Relaxed structures from a DFT study of SiH3Cl adsorbed on Ru(0001), with a full layer of H in fcc hollows

They can include metastable forms and reference structures, such as a clean host or a free molecule. Learned potentials proposed many of the starting structures, and made any amorphous part.

A slab (ClH19Ru64Si), relaxed in r2SCAN+rVV10 with the first 32 atoms held:
85
Lattice="10.788 0 0 -5.394 9.3427 0 0 0 24" pbc="T T F"
Ru 0 1.557 5
Ru 2.697 1.557 5
Ru 5.394 1.557 5
Ru 8.091 1.557 5
Ru -1.349 3.893 5
Ru 1.349 3.893 5
Ru 4.045 3.893 5
Ru 6.743 3.893 5
Ru -2.697 6.229 5
Ru 0 6.229 5
Ru 2.697 6.229 5
Ru 5.394 6.229 5
Ru -4.045 8.564 5
Ru -1.349 8.564 5
Ru 1.349 8.564 5
Ru 4.045 8.564 5
Ru 1.349 0.779 7.126
Ru 4.045 0.779 7.126
Ru 6.743 0.779 7.126
Ru 9.44 0.779 7.126
Ru 0 3.114 7.126
Ru 2.697 3.114 7.126
Ru 5.394 3.114 7.126
Ru 8.091 3.114 7.126
Ru -1.349 5.45 7.126
Ru 1.349 5.45 7.126
Ru 4.045 5.45 7.126
Ru 6.743 5.45 7.126
Ru -2.697 7.786 7.126
Ru 0 7.786 7.126
Ru 2.697 7.786 7.126
Ru 5.394 7.786 7.126
Ru 0.006 1.554 9.234
Ru 2.702 1.554 9.233
Ru 5.399 1.555 9.231
Ru 8.096 1.555 9.232
Ru -1.344 3.89 9.231
Ru 1.354 3.89 9.232
Ru 4.051 3.89 9.232
Ru 6.747 3.89 9.232
Ru -2.692 6.225 9.231
Ru 0.005 6.226 9.232
Ru 2.702 6.226 9.232
Ru 5.399 6.226 9.232
Ru -4.04 8.562 9.233
Ru -1.343 8.561 9.233
Ru 1.354 8.562 9.233
Ru 4.051 8.561 9.232
Ru 1.356 0.774 11.337
Ru 4.054 0.774 11.337
Ru 6.75 0.775 11.337
Ru 9.448 0.773 11.338
Ru 0.009 3.11 11.337
Ru 2.705 3.11 11.338
Ru 5.401 3.11 11.337
Ru 8.098 3.111 11.337
Ru -1.341 5.446 11.337
Ru 1.357 5.446 11.337
Ru 4.053 5.446 11.337
Ru 6.75 5.446 11.337
Ru -2.689 7.781 11.337
Ru 0.008 7.781 11.337
Ru 2.705 7.781 11.337
Ru 5.402 7.781 11.338
H -1.343 2.333 12.364
H 1.362 2.341 12.368
H 4.052 2.328 12.375
H 6.755 2.33 12.374
H -2.686 4.663 12.374
H 0.01 4.67 12.371
H 2.707 4.665 12.374
H 5.404 4.666 12.372
H -4.035 7.005 12.375
H -1.339 7 12.373
H 1.36 7.001 12.373
H 4.056 7.002 12.374
H -2.672 9.328 12.365
H 0.011 9.338 12.373
H 2.703 9.335 12.371
H 5.396 9.329 12.368
H 9.476 0.91 14.773
H -0.094 3.014 14.776
Cl 1.54 0.663 15.17
Si -0.228 1.686 15.415
H -0.476 1.827 16.865

A slab (ClH19Ru64Si), relaxed in r2SCAN+rVV10 with the first 32 atoms held:
85
Lattice="10.788 0 0 -5.394 9.3427 0 0 0 24" pbc="T T F"
Ru 0 1.557 5
Ru 2.697 1.557 5
Ru 5.394 1.557 5
Ru 8.091 1.557 5
Ru -1.349 3.893 5
Ru 1.349 3.893 5
Ru 4.045 3.893 5
Ru 6.743 3.893 5
Ru -2.697 6.229 5
Ru 0 6.229 5
Ru 2.697 6.229 5
Ru 5.394 6.229 5
Ru -4.045 8.564 5
Ru -1.349 8.564 5
Ru 1.349 8.564 5
Ru 4.045 8.564 5
Ru 1.349 0.779 7.126
Ru 4.045 0.779 7.126
Ru 6.743 0.779 7.126
Ru 9.44 0.779 7.126
Ru 0 3.114 7.126
Ru 2.697 3.114 7.126
Ru 5.394 3.114 7.126
Ru 8.091 3.114 7.126
Ru -1.349 5.45 7.126
Ru 1.349 5.45 7.126
Ru 4.045 5.45 7.126
Ru 6.743 5.45 7.126
Ru -2.697 7.786 7.126
Ru 0 7.786 7.126
Ru 2.697 7.786 7.126
Ru 5.394 7.786 7.126
Ru 0.005 1.554 9.233
Ru 2.701 1.554 9.234
Ru 5.399 1.555 9.232
Ru 8.096 1.555 9.232
Ru -1.344 3.89 9.231
Ru 1.354 3.89 9.233
Ru 4.051 3.89 9.231
Ru 6.747 3.89 9.232
Ru -2.692 6.226 9.232
Ru 0.005 6.225 9.232
Ru 2.702 6.226 9.233
Ru 5.399 6.225 9.23
Ru -4.041 8.562 9.234
Ru -1.344 8.562 9.232
Ru 1.353 8.562 9.232
Ru 4.05 8.561 9.232
Ru 1.356 0.774 11.337
Ru 4.053 0.774 11.338
Ru 6.75 0.775 11.337
Ru 9.446 0.774 11.337
Ru 0.007 3.11 11.337
Ru 2.704 3.11 11.337
Ru 5.401 3.11 11.337
Ru 8.099 3.11 11.337
Ru -1.341 5.445 11.337
Ru 1.356 5.446 11.337
Ru 4.053 5.445 11.336
Ru 6.75 5.444 11.336
Ru -2.689 7.782 11.338
Ru 0.007 7.782 11.337
Ru 2.704 7.782 11.337
Ru 5.4 7.782 11.337
H -1.335 2.328 12.375
H 1.359 2.346 12.366
H 4.053 2.328 12.375
H 6.753 2.33 12.373
H -2.688 4.668 12.374
H 0.009 4.665 12.373
H 2.708 4.666 12.373
H 5.405 4.668 12.374
H -4.036 6.996 12.363
H -1.335 6.999 12.372
H 1.359 7.002 12.373
H 4.052 6.999 12.37
H -2.678 9.336 12.371
H 0.01 9.337 12.374
H 2.707 9.337 12.374
H 5.391 9.329 12.365
H 5.461 7.566 14.77
H -2.907 7.794 14.78
Cl 1.032 0.917 15.174
Si -4.171 8.226 15.416
H -4.15 7.939 16.866

A slab (ClH19Ru64Si), relaxed in r2SCAN+rVV10 with the first 32 atoms held:
85
Lattice="10.788 0 0 -5.394 9.3427 0 0 0 24" pbc="T T F"
Ru 0 1.557 5
Ru 2.697 1.557 5
Ru 5.394 1.557 5
Ru 8.091 1.557 5
Ru -1.349 3.893 5
Ru 1.349 3.893 5
Ru 4.045 3.893 5
Ru 6.743 3.893 5
Ru -2.697 6.229 5
Ru 0 6.229 5
Ru 2.697 6.229 5
Ru 5.394 6.229 5
Ru -4.045 8.564 5
Ru -1.349 8.564 5
Ru 1.349 8.564 5
Ru 4.045 8.564 5
Ru 1.349 0.779 7.126
Ru 4.045 0.779 7.126
Ru 6.743 0.779 7.126
Ru 9.44 0.779 7.126
Ru 0 3.114 7.126
Ru 2.697 3.114 7.126
Ru 5.394 3.114 7.126
Ru 8.091 3.114 7.126
Ru -1.349 5.45 7.126
Ru 1.349 5.45 7.126
Ru 4.045 5.45 7.126
Ru 6.743 5.45 7.126
Ru -2.697 7.786 7.126
Ru 0 7.786 7.126
Ru 2.697 7.786 7.126
Ru 5.394 7.786 7.126
Ru 0.005 1.554 9.231
Ru 2.702 1.554 9.232
Ru 5.399 1.554 9.232
Ru 8.097 1.554 9.231
Ru -1.343 3.89 9.234
Ru 1.354 3.89 9.232
Ru 4.051 3.89 9.232
Ru 6.747 3.89 9.233
Ru -2.692 6.226 9.232
Ru 0.005 6.226 9.234
Ru 2.702 6.226 9.232
Ru 5.399 6.226 9.231
Ru -4.041 8.561 9.231
Ru -1.343 8.562 9.233
Ru 1.354 8.561 9.232
Ru 4.051 8.561 9.234
Ru 1.356 0.774 11.337
Ru 4.053 0.774 11.337
Ru 6.75 0.774 11.337
Ru 9.447 0.775 11.338
Ru 0.007 3.109 11.336
Ru 2.706 3.109 11.337
Ru 5.402 3.11 11.337
Ru 8.099 3.11 11.338
Ru -1.342 5.446 11.335
Ru 1.357 5.447 11.337
Ru 4.053 5.446 11.336
Ru 6.75 5.446 11.337
Ru -2.689 7.781 11.338
Ru 0.008 7.781 11.338
Ru 2.704 7.781 11.338
Ru 5.403 7.78 11.337
H -1.341 2.332 12.375
H 1.365 2.328 12.37
H 4.055 2.331 12.374
H 6.753 2.33 12.373
H 0.017 4.662 12.36
H 2.712 4.662 12.37
H 5.404 4.667 12.373
H 8.087 4.657 12.366
H -4.032 6.999 12.376
H -1.338 7.016 12.369
H 1.356 7.002 12.375
H 4.055 7.001 12.373
H -5.384 9.338 12.373
H -2.688 9.336 12.373
H 0.01 9.337 12.373
H 2.708 9.336 12.373
H 0.19 3.075 14.77
H 1.385 5.191 14.79
Cl -1.473 5.404 15.17
Si 0.306 4.399 15.419
H 0.545 4.249 16.87

A slab (ClH19Ru64Si), relaxed in r2SCAN+rVV10 with the first 32 atoms held:
85
Lattice="10.788 0 0 -5.394 9.3427 0 0 0 24" pbc="T T F"
Ru 0 1.557 5
Ru 2.697 1.557 5
Ru 5.394 1.557 5
Ru 8.091 1.557 5
Ru -1.349 3.893 5
Ru 1.349 3.893 5
Ru 4.045 3.893 5
Ru 6.743 3.893 5
Ru -2.697 6.229 5
Ru 0 6.229 5
Ru 2.697 6.229 5
Ru 5.394 6.229 5
Ru -4.045 8.564 5
Ru -1.349 8.564 5
Ru 1.349 8.564 5
Ru 4.045 8.564 5
Ru 1.349 0.779 7.126
Ru 4.045 0.779 7.126
Ru 6.743 0.779 7.126
Ru 9.44 0.779 7.126
Ru 0 3.114 7.126
Ru 2.697 3.114 7.126
Ru 5.394 3.114 7.126
Ru 8.091 3.114 7.126
Ru -1.349 5.45 7.126
Ru 1.349 5.45 7.126
Ru 4.045 5.45 7.126
Ru 6.743 5.45 7.126
Ru -2.697 7.786 7.126
Ru 0 7.786 7.126
Ru 2.697 7.786 7.126
Ru 5.394 7.786 7.126
Ru 0.005 1.554 9.232
Ru 2.702 1.555 9.233
Ru 5.399 1.554 9.232
Ru 8.096 1.555 9.232
Ru -1.344 3.89 9.231
Ru 1.353 3.89 9.233
Ru 4.051 3.89 9.232
Ru 6.748 3.89 9.232
Ru -2.692 6.226 9.233
Ru 0.005 6.226 9.232
Ru 2.702 6.226 9.233
Ru 5.399 6.226 9.232
Ru -4.04 8.561 9.234
Ru -1.344 8.561 9.233
Ru 1.354 8.562 9.231
Ru 4.05 8.562 9.231
Ru 1.358 0.774 11.338
Ru 4.054 0.775 11.338
Ru 6.75 0.774 11.337
Ru 9.446 0.775 11.337
Ru 0.007 3.11 11.337
Ru 2.705 3.11 11.337
Ru 5.402 3.11 11.337
Ru 8.099 3.111 11.337
Ru -1.341 5.445 11.337
Ru 1.356 5.446 11.337
Ru 4.053 5.445 11.337
Ru 6.75 5.445 11.338
Ru -2.689 7.781 11.337
Ru 0.008 7.781 11.337
Ru 2.704 7.782 11.337
Ru 5.402 7.78 11.337
H 2.71 0.006 12.368
H -1.337 2.328 12.374
H 1.358 2.335 12.371
H 4.056 2.329 12.374
H 6.753 2.33 12.372
H -2.687 4.67 12.375
H 0.01 4.665 12.374
H 2.708 4.665 12.373
H 5.405 4.666 12.374
H -1.324 6.993 12.364
H 1.359 7.002 12.373
H 4.052 6.999 12.371
H 6.744 6.993 12.368
H -5.389 9.34 12.363
H 0.007 9.335 12.375
H 2.71 9.337 12.374
H 1.24 0.685 14.773
H 5.406 7.931 14.772
Cl -2.531 7.669 15.167
Si -4.294 8.702 15.413
H -4.541 8.845 16.863

A slab (ClH19Ru64Si), relaxed in rev-vdW-DF2 with the first 32 atoms held:
85
Lattice="10.8452 0 0 -5.4226 9.3922 0 0 0 24.1272" pbc="T T F"
Ru 0 1.565 5.027
Ru 2.711 1.565 5.027
Ru 5.423 1.565 5.027
Ru 8.134 1.565 5.027
Ru -1.356 3.914 5.027
Ru 1.356 3.914 5.027
Ru 4.066 3.914 5.027
Ru 6.779 3.914 5.027
Ru -2.711 6.262 5.027
Ru 0 6.262 5.027
Ru 2.711 6.262 5.027
Ru 5.423 6.262 5.027
Ru -4.066 8.609 5.027
Ru -1.356 8.609 5.027
Ru 1.356 8.609 5.027
Ru 4.066 8.609 5.027
Ru 1.356 0.783 7.164
Ru 4.066 0.783 7.164
Ru 6.779 0.783 7.164
Ru 9.49 0.783 7.164
Ru 0 3.131 7.164
Ru 2.711 3.131 7.164
Ru 5.423 3.131 7.164
Ru 8.134 3.131 7.164
Ru -1.356 5.479 7.164
Ru 1.356 5.479 7.164
Ru 4.066 5.479 7.164
Ru 6.779 5.479 7.164
Ru -2.711 7.827 7.164
Ru 0 7.827 7.164
Ru 2.711 7.827 7.164
Ru 5.423 7.827 7.164
Ru 0.005 1.563 9.28
Ru 2.716 1.563 9.281
Ru 5.428 1.562 9.28
Ru 8.139 1.563 9.281
Ru -1.351 3.91 9.28
Ru 1.361 3.911 9.281
Ru 4.072 3.911 9.28
Ru 6.784 3.91 9.28
Ru -2.706 6.259 9.281
Ru 0.005 6.259 9.281
Ru 2.716 6.259 9.281
Ru 5.428 6.259 9.28
Ru -4.062 8.607 9.281
Ru -1.351 8.607 9.281
Ru 1.361 8.607 9.28
Ru 4.072 8.607 9.28
Ru 1.363 0.779 11.395
Ru 4.074 0.779 11.396
Ru 6.785 0.779 11.396
Ru 9.495 0.779 11.395
Ru 0.006 3.127 11.396
Ru 2.718 3.127 11.396
Ru 5.429 3.127 11.396
Ru 8.141 3.128 11.396
Ru -1.349 5.475 11.395
Ru 1.362 5.475 11.396
Ru 4.074 5.475 11.396
Ru 6.785 5.475 11.396
Ru -2.705 7.823 11.394
Ru 0.007 7.823 11.395
Ru 2.718 7.823 11.396
Ru 5.43 7.822 11.395
H 2.722 0.004 12.436
H -1.346 2.341 12.442
H 1.364 2.345 12.44
H 4.076 2.342 12.441
H 6.787 2.343 12.44
H -2.703 4.694 12.442
H 0.009 4.691 12.441
H 2.721 4.691 12.441
H 5.432 4.692 12.441
H -1.337 7.034 12.435
H 1.365 7.04 12.441
H 4.074 7.038 12.44
H 6.78 7.033 12.436
H -5.416 9.389 12.433
H 0.006 9.386 12.442
H 2.722 9.387 12.442
H 1.24 0.698 14.921
H 5.437 7.974 14.921
Cl -2.538 7.725 15.296
Si -4.317 8.755 15.563
H -4.553 8.892 17.024

A slab (ClH19Ru64Si), relaxed in vdW-DF2 with the first 32 atoms held:
85
Lattice="11.1785 0 0 -5.5893 9.6809 0 0 0 24.8688" pbc="T T F"
Ru 0 1.613 5.181
Ru 2.795 1.613 5.181
Ru 5.589 1.613 5.181
Ru 8.384 1.613 5.181
Ru -1.398 4.034 5.181
Ru 1.398 4.034 5.181
Ru 4.191 4.034 5.181
Ru 6.987 4.034 5.181
Ru -2.795 6.455 5.181
Ru 0 6.455 5.181
Ru 2.795 6.455 5.181
Ru 5.589 6.455 5.181
Ru -4.191 8.874 5.181
Ru -1.398 8.874 5.181
Ru 1.398 8.874 5.181
Ru 4.191 8.874 5.181
Ru 1.398 0.807 7.384
Ru 4.191 0.807 7.384
Ru 6.987 0.807 7.384
Ru 9.782 0.807 7.384
Ru 0 3.227 7.384
Ru 2.795 3.227 7.384
Ru 5.589 3.227 7.384
Ru 8.384 3.227 7.384
Ru -1.398 5.647 7.384
Ru 1.398 5.647 7.384
Ru 4.191 5.647 7.384
Ru 6.987 5.647 7.384
Ru -2.795 8.068 7.384
Ru 0 8.068 7.384
Ru 2.795 8.068 7.384
Ru 5.589 8.068 7.384
Ru 0.005 1.611 9.565
Ru 2.8 1.611 9.566
Ru 5.595 1.61 9.566
Ru 8.389 1.611 9.567
Ru -1.392 4.03 9.565
Ru 1.403 4.031 9.566
Ru 4.198 4.031 9.566
Ru 6.992 4.03 9.566
Ru -2.789 6.451 9.566
Ru 0.006 6.451 9.566
Ru 2.8 6.451 9.566
Ru 5.595 6.451 9.566
Ru -4.186 8.871 9.566
Ru -1.391 8.871 9.566
Ru 1.403 8.872 9.565
Ru 4.197 8.871 9.565
Ru 1.405 0.804 11.745
Ru 4.199 0.804 11.746
Ru 6.992 0.803 11.747
Ru 9.787 0.804 11.746
Ru 0.006 3.224 11.747
Ru 2.801 3.223 11.747
Ru 5.596 3.223 11.747
Ru 8.391 3.224 11.747
Ru -1.391 5.644 11.747
Ru 1.404 5.644 11.747
Ru 4.199 5.644 11.747
Ru 6.993 5.644 11.747
Ru -2.788 8.063 11.743
Ru 0.007 8.064 11.746
Ru 2.801 8.064 11.747
Ru 5.596 8.063 11.745
H 2.801 0.006 12.762
H -1.39 2.415 12.77
H 1.404 2.418 12.769
H 4.198 2.416 12.77
H 6.993 2.417 12.768
H -2.789 4.84 12.771
H 0.006 4.837 12.769
H 2.802 4.837 12.769
H 5.596 4.837 12.769
H -1.382 7.252 12.763
H 1.404 7.258 12.769
H 4.198 7.257 12.769
H 6.986 7.253 12.765
H -5.583 9.678 12.764
H 0.003 9.676 12.771
H 2.803 9.678 12.77
H 1.333 0.721 15.403
H 5.753 8.276 15.428
Cl -2.537 8.076 15.761
Si -4.354 9.079 16.048
H -4.572 9.216 17.5
